Relaxed structures: amorphous SiO2/HfO2 with an oxide layer of 75% Gd and 25% Ti

Each slab has the added oxide between SiO2 below and HfO2 above. Learned potentials melted, quenched and relaxed it. DFT then relaxed only its middle, for up to 12 steps.

A slab (Gd6Hf24O109Si24Ti2), relaxed in r2SCAN:
165
Lattice="10.5 0 0 0 10.5 0 0 0 29" pbc="T T F"
O 9.397 2.346 5.104
O 0.727 4.237 5.137
O 8.346 4.826 5.111
Si 9.644 3.925 5.506
O 1.41 1.772 5.574
O 10.32 10.194 5.595
O 6.551 6.678 5.717
O 3.377 3.662 5.781
Si 10.37 1.303 5.89
Si 1.814 3.294 5.984
O 2.364 9.515 6.099
Si 7.235 5.285 6.227
O 4.699 8.564 6.323
O 6.019 4.172 6.372
Si 0.819 9.331 6.549
O 4.219 6.012 6.642
Si 5.361 7.169 6.709
Si 4.443 4.417 6.765
O 0.429 7.787 6.878
O 9.6 4.135 7.093
Si 3.451 9.07 7.227
O 9.992 1.498 7.471
O 1.483 3.366 7.582
O 7.773 5.666 7.737
O 0.869 9.965 8.05
O 2.749 7.837 8.065
Si 0.24 4.218 8.211
Si 1.226 7.245 8.226
O 5.928 7.349 8.237
O 4.053 10.207 8.23
O 4.112 3.984 8.29
O 0.948 5.666 8.322
Si 10.428 0.563 8.725
Si 7.204 6.613 8.9
O 8.306 7.683 9.356
O 9.323 10.088 9.437
O 0.455 7.858 9.533
O 4.2 1.782 9.698
Si 3.794 3.334 9.723
O 10.259 3.759 9.674
Si 4.2 0.187 9.799
O 0.67 1.367 9.897
Si 9.532 8.546 9.929
O 6.773 5.673 10.091
O 2.27 3.45 10.226
Si 0.811 2.852 10.534
O 2.964 10.141 10.746
O 5.543 10.301 10.694
O 4.64 4.162 10.777
Si 5.98 4.899 11.251
O 6.994 3.681 11.649
O 9.518 8.468 11.558
O 0.508 2.897 12.102
O 5.542 5.977 12.33
Si 5.753 10.463 12.332
O 8.394 1.372 12.415
Si 2.823 10.178 12.373
Si 7.264 2.454 12.649
O 5.896 1.529 12.789
O 2.193 1.062 12.866
O 8.393 5.93 12.876
Ti 9.719 7.223 12.866
O 1.949 8.963 13.002
O 4.324 9.916 12.973
O 6.806 9.46 13.063
Si 1.16 2.204 13.433
O 0.916 6.675 13.47
Gd 5.731 7.462 13.754
Si 2.048 7.708 14.028
O 7.646 3.324 14.054
Gd 8.809 10.474 14.059
Si 8.079 4.946 14.169
O 10.484 1.51 14.315
O 1.969 3.308 14.283
O 9.412 8.25 14.278
O 3.555 7.212 14.361
O 6.673 5.546 14.796
O 9.47 4.975 14.984
O 1.669 8.02 15.615
O 4.497 2.936 15.974
Gd 10.202 6.819 16.018
O 5.38 7.96 16.012
Hf 2.565 3.622 16.146
O 8.452 0.633 16.155
Gd 9.61 2.707 16.165
Hf 5.919 4.225 16.209
O 8.018 7.239 16.494
Ti 3.441 7.489 16.486
O 1.391 5.296 16.583
O 4.438 5.561 16.639
O 1.271 2.313 16.721
O 7.883 4.087 16.779
Si 6.64 7.799 17.023
O 3.322 9.036 17.409
O 6.716 9.209 17.861
O 9.848 9.332 18.047
Gd 1.157 0.313 18.072
O 6.592 1.441 18.247
O 9.765 1.546 18.22
Gd 4.799 0.153 18.262
Hf 8.271 0.181 18.259
O 3.059 1.352 18.349
O 2.913 4.094 18.325
O 9.969 4.138 18.293
O 6.135 4.236 18.317
O 9.992 6.603 18.304
O 2.917 6.737 18.305
O 6.245 6.786 18.288
Hf 8.217 5.188 18.492
Hf 1.165 5.279 18.673
Hf 4.514 5.315 18.802
Hf 9.982 8.113 19.699
O 1.329 9.109 19.676
Hf 6.381 2.673 19.837
O 4.74 9.07 19.826
Hf 2.914 2.633 19.852
Hf 9.925 2.711 19.864
Hf 2.97 8.044 19.882
Hf 6.547 8.068 19.93
O 8.193 9.193 19.942
O 8.113 3.868 19.951
O 1.181 3.853 20.103
O 1.117 1.357 20.204
O 4.607 3.835 20.177
O 8.116 6.612 20.178
O 4.772 1.334 20.284
O 8.21 1.352 20.258
O 1.224 6.624 20.273
O 4.653 6.6 20.341
O 2.937 2.495 21.918
O 6.437 2.497 21.919
O 9.931 2.499 21.921
O 2.936 7.747 21.93
O 6.438 7.749 21.932
O 9.93 7.75 21.933
O 2.939 5.222 22.122
O 6.441 5.222 22.124
O 9.939 5.224 22.126
O 2.938 10.468 22.116
O 6.44 10.469 22.119
O 9.938 10.471 22.119
Hf 1.188 1.084 22.401
Hf 4.69 1.083 22.402
Hf 8.188 1.087 22.404
Hf 1.189 6.337 22.416
Hf 4.691 6.335 22.415
Hf 8.189 6.34 22.419
Hf 2.939 3.746 23.504
Hf 6.44 3.746 23.507
Hf 9.939 3.748 23.508
Hf 2.939 9.002 23.511
Hf 6.439 9.001 23.513
Hf 9.938 9.003 23.514
O 1.188 2.454 23.872
O 4.689 2.453 23.874
O 8.187 2.454 23.879
O 1.192 4.894 23.938
O 4.689 4.893 23.937
O 8.191 4.895 23.939
O 1.186 7.707 23.886
O 4.688 7.706 23.887
O 8.186 7.707 23.894
O 1.19 10.149 23.933
O 4.688 10.149 23.933
O 8.189 10.151 23.936

A slab (Gd6Hf24O109Si24Ti2), relaxed in r2SCAN:
165
Lattice="10.5 0 0 0 10.5 0 0 0 29" pbc="T T F"
O 6.332 1.3 5.036
O 9.19 0.723 5.057
O 3.861 0.31 5.199
O 1.359 10.039 5.283
O 3.289 8.157 5.463
O 3.444 5.372 5.615
Si 7.74 1.018 5.81
Si 2.856 9.693 5.845
Si 10.483 0.13 5.928
Si 4.929 1.329 5.89
O 4.402 2.863 5.97
Si 3.821 6.833 6.242
O 5.456 6.79 6.259
O 7.414 4.981 6.529
O 1.947 3.514 6.615
Si 3.469 4.04 6.565
O 8.003 7.577 6.625
O 7.447 10.14 6.592
O 0.426 1.409 6.798
O 7.867 2.301 6.797
O 9.841 3.925 6.763
O 9.927 9.384 6.801
Si 6.879 6.454 6.954
Si 0.567 2.962 7.189
Si 8.284 3.799 7.225
Si 8.409 9.022 7.23
O 5.157 0.792 7.423
O 3.045 9.826 7.476
O 3.082 6.84 7.72
O 3.98 4.497 8.07
O 5.314 8.679 8.243
Si 4.472 10.071 8.249
O 6.716 6.516 8.573
O 0.556 2.949 8.807
O 8.104 3.951 8.816
O 8.279 9.181 8.822
Si 3.444 5.837 8.918
Si 5.751 7.561 9.369
O 2.753 1.914 9.524
O 4.452 0.019 9.793
O 4.547 6.608 9.847
Si 1.195 1.973 9.94
O 2.141 5.819 9.872
O 0.614 0.419 10.11
O 8.683 6.477 10.111
Si 8.305 8.119 10.126
Si 8.17 4.865 10.197
O 5.159 2.596 10.399
Si 4.009 1.438 10.459
O 6.709 8.131 10.559
O 6.754 4.643 10.988
O 1.276 8.252 10.957
O 9.335 8.939 11.071
Si 0.336 9.62 11.134
O 9.227 4.082 11.153
Si 1.719 6.675 11.222
O 1.088 2.919 11.319
Si 5.684 3.572 11.59
O 3.494 1.236 11.944
O 0.592 5.684 11.853
Si 0.1 4.129 11.979
O 4.414 4.404 12.217
O 2.968 6.671 12.241
O 0.462 10.418 12.528
O 6.218 2.581 12.773
Si 3.731 5.58 13.191
Gd 2.547 2.531 13.309
O 0.155 3.668 13.519
O 2.656 4.683 14.032
O 4.694 6.366 14.188
Si 0.469 10.43 14.155
Si 6.006 2.065 14.312
O 0.672 8.855 14.503
O 1.728 0.891 14.61
O 4.419 2.051 14.726
O 9.635 0.496 14.839
O 6.693 0.662 14.808
O 6.956 3.13 15.17
O 7.818 6.318 15.296
Gd 0.758 4.568 15.498
Gd 7.492 8.491 15.551
O 1.693 6.552 15.93
Gd 8.277 1.521 16.149
Ti 7.447 4.792 16.092
Ti 0.842 8.152 16.17
Gd 3.17 1.145 16.331
Gd 4.1 6.534 16.255
O 9.152 3.808 16.441
O 2.1 3.18 16.514
O 5.585 8.358 16.498
O 9.439 8.579 16.537
O 5.648 4.854 16.61
O 2.241 9.234 16.619
O 7.644 10.383 17.846
O 0.489 4.996 18.136
O 7.593 5.093 18.122
O 4.043 2.479 18.199
O 7.399 2.574 18.19
O 3.777 5.044 18.229
O 3.963 10.341 18.172
O 0.615 7.758 18.267
O 0.353 2.48 18.396
Hf 5.621 3.917 18.448
O 3.905 7.742 18.363
O 7.463 7.866 18.352
O 0.476 10.24 18.356
Hf 2.146 3.754 18.522
Hf 5.663 8.971 18.459
Hf 9.235 9.079 18.538
Hf 9.266 3.856 18.579
Hf 2.244 9.128 18.685
Hf 7.453 1.212 19.726
O 5.803 0.035 19.841
Hf 0.428 1.125 19.831
Hf 4.045 1.191 19.797
Hf 0.488 6.396 19.773
Hf 3.885 6.371 19.847
Hf 7.485 6.453 19.772
O 5.715 5.315 19.872
O 9.121 0.065 19.99
O 9.235 5.316 20.002
O 2.276 0.087 20.072
O 2.144 5.262 20.058
O 2.27 2.561 20.189
O 5.696 2.579 20.216
O 9.119 2.587 20.237
O 5.69 7.804 20.212
O 9.258 7.814 20.201
O 2.212 7.793 20.282
O 0.461 1.41 21.892
O 3.957 1.411 21.893
O 7.459 1.41 21.893
O 0.461 6.661 21.896
O 3.958 6.66 21.897
O 7.456 6.662 21.897
O 0.458 3.932 22.084
O 3.958 3.933 22.089
O 7.459 3.933 22.087
O 0.458 9.182 22.087
O 3.961 9.185 22.086
O 7.457 9.182 22.09
Hf 2.208 2.814 22.377
Hf 5.708 2.815 22.377
Hf 9.208 2.814 22.377
Hf 2.209 8.065 22.38
Hf 5.707 8.063 22.383
Hf 9.208 8.064 22.381
Hf 0.459 0.149 23.473
Hf 3.96 0.149 23.475
Hf 7.459 0.148 23.476
Hf 0.459 5.398 23.475
Hf 3.958 5.398 23.478
Hf 7.458 5.398 23.476
O 2.207 1.438 23.85
O 5.709 1.433 23.845
O 9.208 1.434 23.846
O 2.206 4.247 23.904
O 5.709 4.243 23.906
O 9.209 4.245 23.904
O 2.208 6.689 23.852
O 5.705 6.684 23.852
O 9.209 6.685 23.85
O 2.21 9.499 23.903
O 5.708 9.492 23.911
O 9.209 9.495 23.908

A slab (Gd6Hf24O109Si24Ti2), relaxed in r2SCAN:
165
Lattice="10.5 0 0 0 10.5 0 0 0 29" pbc="T T F"
O 3.067 4.83 5.146
O 4.667 7.1 5.214
O 5.625 4.54 5.266
O 2.52 8.545 5.341
O 5.421 1.825 5.527
O 1.335 2.779 5.556
O 0.708 10.421 5.598
Si 4.436 5.567 5.66
O 0.04 7.7 5.676
O 4.965 9.688 5.659
O 9.241 5.176 5.786
O 3.071 0.876 6.047
O 7.597 3.036 6.025
Si 4.02 8.399 5.95
Si 5.995 3.208 6.131
Si 1.106 8.886 6.058
Si 1.522 1.25 6.161
Si 2.011 4.146 6.188
Si 4.64 0.647 6.292
Si 10.241 6.297 6.454
O 1.077 5.396 6.642
Si 8.636 4.002 6.756
O 4.352 5.691 7.281
O 9.753 3.099 7.497
O 2.792 3.655 7.541
O 3.855 8.33 7.58
O 1.115 1.322 7.706
O 5.402 3.393 7.655
O 1.316 8.785 7.685
O 5.012 0.699 7.877
O 7.817 4.798 7.912
O 9.558 6.74 7.873
Si 4.153 4.334 8.14
Si 10.461 2.067 8.514
Si 2.661 8.774 8.602
Si 8.626 5.834 8.842
Si 4.255 0.702 9.323
O 3.02 10.171 9.259
O 9.586 1.127 9.484
O 0.966 3.031 9.491
O 7.53 6.877 9.471
O 3.6 4.502 9.632
O 2.393 7.667 9.736
O 3.472 2.033 9.784
Si 2.485 3.288 9.983
O 9.378 5.171 10.125
O 5.323 0.391 10.458
Si 7.197 7.361 10.972
Si 9.318 0.807 11.104
O 6.92 8.904 11.122
O 7.718 0.84 11.337
Si 2.607 7.723 11.345
O 9.829 9.783 11.533
Si 6.419 10.399 11.549
O 2.308 3.694 11.57
O 5.94 6.521 11.583
Si 8.979 5.292 11.722
O 3.107 6.259 11.784
O 3.564 8.907 11.752
O 7.546 4.445 11.883
O 10.024 1.92 11.986
O 8.45 6.878 11.956
O 1.158 7.912 12.118
O 4.775 4.3 12.349
Si 3.223 4.807 12.419
Si 6.158 5.137 12.402
O 10.161 4.979 12.74
Si 0.231 9.113 12.728
O 5.803 10.426 13.026
Gd 0.87 2.938 13.262
Gd 3.515 10.384 13.282
O 1.012 10.358 13.453
O 2.904 2.051 13.785
O 2.454 4.83 13.836
O 6.4 5.492 13.98
O 10.053 8.304 14.015
Gd 0.808 6.159 14.584
Gd 7.653 7.997 14.663
O 2.962 8.893 14.838
O 8.203 9.997 15.045
O 5.47 3.034 15.09
O 0.19 3.994 15.172
Si 6.336 4.407 15.242
O 7.875 3.897 15.388
O 4.695 0.574 15.531
Gd 10.467 10.259 15.52
Hf 3.575 2.219 15.605
Gd 7.026 1.203 15.732
O 1.848 1.162 16.108
O 9.27 1.606 16.066
O 8.678 6.998 16.215
O 5.765 8.134 16.153
Ti 9.452 3.493 16.345
Hf 4.108 9.273 16.28
O 5.61 5.26 16.361
O 1.73 6.199 16.576
O 3.309 2.812 17.598
O 7.637 2.793 17.728
O 9.778 4.769 17.715
Hf 5.355 6.691 17.657
O 3.53 7.917 17.681
O 7.364 0.13 17.787
O 0.134 2.51 17.922
O 0.117 10.356 17.891
O 3.453 10.447 17.89
Hf 8.926 6.595 18.129
Hf 1.861 1.31 18.182
Ti 2.089 6.676 18.261
O 0.268 7.437 18.279
Hf 8.966 1.33 18.358
O 6.998 5.84 18.509
O 3.869 5.666 18.561
O 5.577 8.177 19.147
O 8.636 8.228 19.283
Hf 3.51 3.88 19.352
Hf 7.337 3.99 19.366
Hf 0.109 3.912 19.488
Hf 0.193 9.068 19.489
Hf 3.717 9.261 19.475
Hf 7.046 9.534 19.457
O 5.435 3.62 19.635
O 1.857 2.726 19.725
O 1.709 5.29 19.692
O 2.057 8.085 19.72
O 1.838 0.067 19.896
O 8.945 2.742 19.863
O 5.343 0.066 20.003
O 8.918 0.099 19.966
O 9.011 5.35 19.972
O 0.139 4.191 21.568
O 3.636 4.189 21.569
O 7.136 4.19 21.567
O 0.138 9.441 21.566
O 3.636 9.439 21.567
O 7.138 9.44 21.564
O 0.139 1.468 21.76
O 3.638 1.467 21.761
O 7.137 1.467 21.76
O 0.139 6.717 21.761
O 3.638 6.716 21.764
O 7.139 6.716 21.76
Hf 5.387 0.354 22.05
Hf 8.888 0.354 22.049
Hf 1.887 0.354 22.051
Hf 1.887 5.603 22.053
Hf 5.388 5.603 22.052
Hf 8.888 5.603 22.051
Hf 7.139 8.189 23.148
Hf 0.139 2.939 23.15
Hf 3.638 2.939 23.152
Hf 7.138 2.939 23.151
Hf 0.138 8.191 23.151
Hf 3.639 8.189 23.151
O 1.885 4.234 23.527
O 5.387 4.235 23.526
O 8.888 4.232 23.524
O 1.886 9.484 23.524
O 5.389 9.485 23.523
O 8.886 9.483 23.521
O 1.889 1.792 23.575
O 5.388 1.793 23.575
O 8.887 1.792 23.574
O 1.888 7.043 23.576
O 5.389 7.044 23.574
O 8.888 7.042 23.576

A slab (Gd6Hf24O109Si24Ti2), relaxed in r2SCAN:
165
Lattice="10.5 0 0 0 10.5 0 0 0 29" pbc="T T F"
O 4.816 9.271 5.198
O 5.303 1.534 5.325
O 2.946 6.941 5.422
O 7.318 10.379 5.41
O 1.127 8.597 5.513
O 5.71 4.229 5.626
Si 5.718 0.02 5.772
O 1.994 0.681 5.842
O 5.503 6.865 5.906
Si 4.252 7.87 5.914
O 0.053 6.23 5.989
O 7.854 5.862 6.124
Si 1.434 7.113 6.107
O 9.991 10.393 6.116
Si 5.011 2.874 6.207
O 3.381 3.003 6.173
O 0.699 2.908 6.282
Si 1.025 9.971 6.341
Si 8.499 0.38 6.422
O 8.59 2.023 6.399
Si 6.28 5.552 6.413
Si 2.096 2.129 6.598
Si 9.253 5.872 6.957
Si 9.8 2.844 7.129
O 5.594 0.103 7.395
O 3.852 8.416 7.381
O 9.397 4.352 7.495
O 1.685 7.072 7.727
O 5.571 2.79 7.751
O 1.512 9.627 7.871
O 8.112 10.235 7.865
O 6.005 5.307 8.014
O 2.183 1.842 8.202
O 9.069 6.907 8.22
Si 2.499 8.381 8.263
O 10.091 1.973 8.466
Si 6.66 10.375 8.577
Si 5.738 3.947 8.89
Si 0.952 1.649 9.326
O 6.351 9.013 9.412
O 6.506 1.002 9.682
O 4.503 4.546 9.774
Si 9.457 6.89 9.825
O 2.819 8.413 9.807
O 6.887 3.48 9.938
O 0.569 0.365 10.213
O 0.498 7.276 10.239
O 1.243 2.86 10.382
O 9.166 5.462 10.522
O 8.416 8 10.492
Si 6.815 2.095 10.832
O 5.739 6.909 10.767
Si 6.729 8.231 10.789
Si 4.591 5.751 10.887
Si 2.012 7.503 10.889
O 3.042 6.224 11.037
Gd 9.299 10.242 11.31
O 8.093 1.55 11.62
O 5.437 2.289 11.746
Si 1.361 3.2 11.931
Si 9.409 5.136 12.109
O 5.068 4.894 12.208
O 6.784 9.066 12.164
O 2.94 3.364 12.293
O 0.38 4.438 12.276
O 1.928 8.264 12.257
Si 4.522 3.381 12.525
O 8.13 4.376 12.712
O 0.902 2.005 12.95
O 9.533 6.545 12.874
O 9.683 9.173 13.136
Si 9.642 7.762 13.905
Ti 6.723 4.527 13.952
O 4.95 3.333 14.102
Gd 2.101 9.098 14.164
O 6.126 6.093 14.485
Si 0.97 1.856 14.56
Gd 6.851 9.619 14.556
O 0.727 0.28 14.785
O 0.5 7.549 14.811
O 8.341 7.73 14.928
O 3.908 10.346 14.902
O 6.282 1.199 15.248
O 2.373 2.311 15.308
O 10.404 2.738 15.431
O 7.412 3.895 15.427
Hf 4.473 1.913 15.71
O 8.673 10.418 15.657
O 3.224 7.521 15.83
Gd 4.785 5.792 16.207
Gd 8.15 2.001 16.27
Ti 10.371 10.091 16.442
O 5.895 8.87 16.566
O 1.722 9.309 16.581
Hf 3.9 9.345 16.675
O 1.87 5.117 16.835
Hf 8.38 7.005 16.848
Hf 1.245 7.228 16.802
O 4.442 3.667 16.918
Hf 1.215 3.315 16.991
O 9.934 8.447 17.065
O 4.136 0.789 17.344
O 9.975 5.968 17.321
O 6.764 5.905 17.435
O 10.276 1.045 17.571
O 7.006 1.267 18.002
O 3.909 6.159 18.243
O 2.451 2.556 18.401
O 0.025 3.6 18.536
O 8.007 7.779 18.632
O 3.518 9.224 18.701
Gd 6.771 9.559 18.68
O 1.426 7.197 18.808
Hf 3.698 4.162 18.876
Hf 0.108 5.513 19.249
Hf 3.448 0.89 19.309
O 4.743 2.598 19.548
Hf 6.843 6.297 19.463
Hf 10.064 1.482 19.563
Hf 3.492 7.455 19.619
O 5.501 7.804 19.693
Hf 6.681 2.04 19.752
O 8.53 2.692 19.826
O 8.71 0.042 19.917
O 1.619 0.38 19.945
O 8.709 5.443 19.947
O 5.378 0.21 19.992
O 1.972 4.928 19.953
O 5.339 5.004 19.976
O 3.492 1.218 21.57
O 6.988 1.214 21.572
O 10.493 1.213 21.576
O 3.494 6.468 21.578
O 6.99 6.464 21.581
O 10.489 6.464 21.581
O 3.487 3.941 21.773
O 6.989 3.94 21.772
O 10.493 3.937 21.772
O 3.488 9.192 21.776
O 6.991 9.187 21.771
O 10.49 9.188 21.767
Hf 1.74 5.053 22.065
Hf 5.239 5.054 22.066
Hf 8.742 5.054 22.063
Hf 1.739 10.304 22.057
Hf 5.241 10.302 22.058
Hf 8.739 10.303 22.058
Hf 3.489 2.465 23.158
Hf 6.988 2.467 23.156
Hf 10.49 2.467 23.159
Hf 3.489 7.718 23.162
Hf 6.991 7.716 23.163
Hf 10.49 7.72 23.16
O 1.747 1.172 23.531
O 5.241 1.172 23.53
O 8.733 1.175 23.528
O 1.746 6.425 23.534
O 5.24 6.421 23.54
O 8.742 6.424 23.536
O 1.738 3.612 23.591
O 5.236 3.612 23.586
O 8.741 3.614 23.583
O 1.736 8.865 23.585
O 5.241 8.862 23.584
O 8.741 8.865 23.584

A slab (Gd6Hf24O109Si24Ti2), relaxed in r2SCAN:
165
Lattice="10.5 0 0 0 10.5 0 0 0 29" pbc="T T F"
O 3.835 1.949 5.138
O 5.42 7.312 5.136
O 4.566 9.791 5.22
O 7.179 9.641 5.298
O 4.214 4.76 5.385
O 2.009 0.063 5.571
O 0.617 8.298 5.628
O 9.753 10.49 5.63
O 2.869 7.014 5.675
Si 5.799 8.831 5.703
Si 3.579 0.453 5.781
O 0.619 5.64 5.764
Si 4.319 6.324 5.88
O 7.817 1.751 5.987
Si 3.627 3.347 5.984
Si 8.202 0.136 6.11
Si 0.658 9.84 6.126
O 2.006 3.444 6.161
Si 1.352 7.005 6.224
O 9.778 3.491 6.272
Si 0.667 4.243 6.594
Si 8.435 2.931 6.972
O 5.976 8.555 7.296
O 3.978 0.544 7.359
O 4.425 3.103 7.379
O 7.401 4.099 7.495
O 4.625 6.351 7.483
O 0.725 9.852 7.735
O 8.092 10.269 7.704
O 1.272 7.04 7.857
Si 4.677 1.736 8.218
O 0.771 4.534 8.192
O 8.822 2.155 8.338
O 9.23 5.94 8.297
Si 5.634 7.336 8.309
O 6.238 1.427 8.542
Si 7.866 5.156 8.672
Si 0.295 6.018 8.725
Si 7.788 0.97 8.753
O 6.863 6.361 8.758
Si 1.177 9.713 9.336
O 3.871 1.811 9.599
O 5.216 8.298 9.578
O 2.633 8.971 9.632
O 1.427 0.763 9.803
O 3.481 6.441 9.947
O 7.841 0.394 10.24
O 7.757 4.485 10.153
O 0.529 6.099 10.267
Si 3.725 7.963 10.26
O 0.133 8.986 10.363
Si 2.667 1.431 10.595
Gd 2.237 4.987 10.896
Gd 6.685 9.463 11.254
O 2.315 2.796 11.391
O 5.523 3.425 11.386
Si 6.705 4.537 11.39
O 6.038 6.035 11.607
O 3.191 0.325 11.667
O 4.306 8.067 11.832
O 8.404 8.357 11.757
Si 9.99 8.614 11.854
Si 4.787 6.609 12.529
O 0.216 7.345 12.631
O 5.639 0.5 12.66
O 3.499 5.637 12.699
O 7.403 4.096 12.819
O 0.969 4.661 12.803
O 10.204 9.952 12.785
Si 4.046 0.445 13.028
Hf 5.88 2.709 13.266
Ti 2.007 3.076 13.406
O 1.024 1.618 13.53
Si 0.315 6.01 13.58
O 3.872 1.992 13.651
Si 0.025 0.426 14.023
O 5.361 6.831 14.021
O 3.526 9.828 14.059
O 9.445 5.539 14.304
O 9.239 1.302 14.507
O 5.333 4.086 14.591
Gd 7.261 5.63 14.641
O 6.703 1.837 14.938
O 1.289 6.228 14.859
O 2.277 3.707 15.032
Gd 3.473 5.813 15.163
O 0.815 10.085 15.166
Si 8.184 1.915 15.589
Ti 2.559 9.617 15.599
O 7.671 7.373 15.903
O 8.418 3.484 16.117
Gd 4.528 2.603 16.222
O 2.995 7.952 16.239
Gd 0.148 4.767 16.356
O 3.372 0.476 16.527
O 8.383 0.984 16.876
O 3.946 4.561 16.933
O 1.583 5.849 17.642
O 9.036 5.663 17.68
Hf 7.838 7.339 17.748
O 1.071 3.128 17.835
O 6.228 2.661 17.874
O 6.509 5.789 18.02
O 1.466 9.498 17.983
Hf 7.749 4.072 18.138
O 6.717 9.209 18.072
Hf 2.43 7.576 18.242
O 3.595 2.332 18.353
Hf 8.151 0.079 18.53
Hf 2.983 0.371 18.551
Hf 2.711 4.327 18.554
O 9.196 8.758 18.643
O 3.901 9.014 18.706
O 3.723 6.332 19.041
O 9.082 3.199 19.177
O 9.707 0.642 19.596
Hf 0.304 2.486 19.615
Hf 5.282 2.435 19.674
Hf 0.322 9.421 19.668
Hf 5.56 9.374 19.706
Hf 5.455 5.746 19.756
O 4.425 0.598 19.923
O 6.879 0.562 20.037
O 1.619 0.66 20.049
O 4.248 4.101 19.96
O 1.493 7.82 20.047
O 6.761 4.101 20.062
O 6.49 7.554 20.12
O 1.553 3.96 20.205
O 0.337 2.351 21.789
O 5.582 2.367 21.788
O 0.341 5.854 21.79
O 5.586 5.857 21.788
O 0.334 9.36 21.784
O 5.584 9.354 21.781
O 2.861 2.361 21.987
O 8.111 2.36 21.983
O 2.864 5.858 21.984
O 8.116 5.855 21.977
O 2.861 9.359 21.976
O 8.108 9.356 21.987
Hf 1.746 0.608 22.27
Hf 6.998 0.609 22.269
Hf 1.748 4.109 22.275
Hf 6.995 4.109 22.273
Hf 1.748 7.609 22.267
Hf 6.997 7.604 22.269
Hf 4.332 2.36 23.374
Hf 9.582 2.356 23.371
Hf 4.333 5.859 23.373
Hf 9.581 5.854 23.371
Hf 4.332 9.358 23.364
Hf 9.584 9.355 23.369
O 0.375 0.604 23.743
O 5.624 0.61 23.736
O 0.375 4.104 23.745
O 5.626 4.112 23.748
O 0.375 7.611 23.737
O 5.626 7.609 23.74
O 3.185 0.607 23.795
O 8.435 0.609 23.797
O 3.184 4.112 23.805
O 8.434 4.109 23.799
O 3.185 7.612 23.794
O 8.435 7.601 23.797
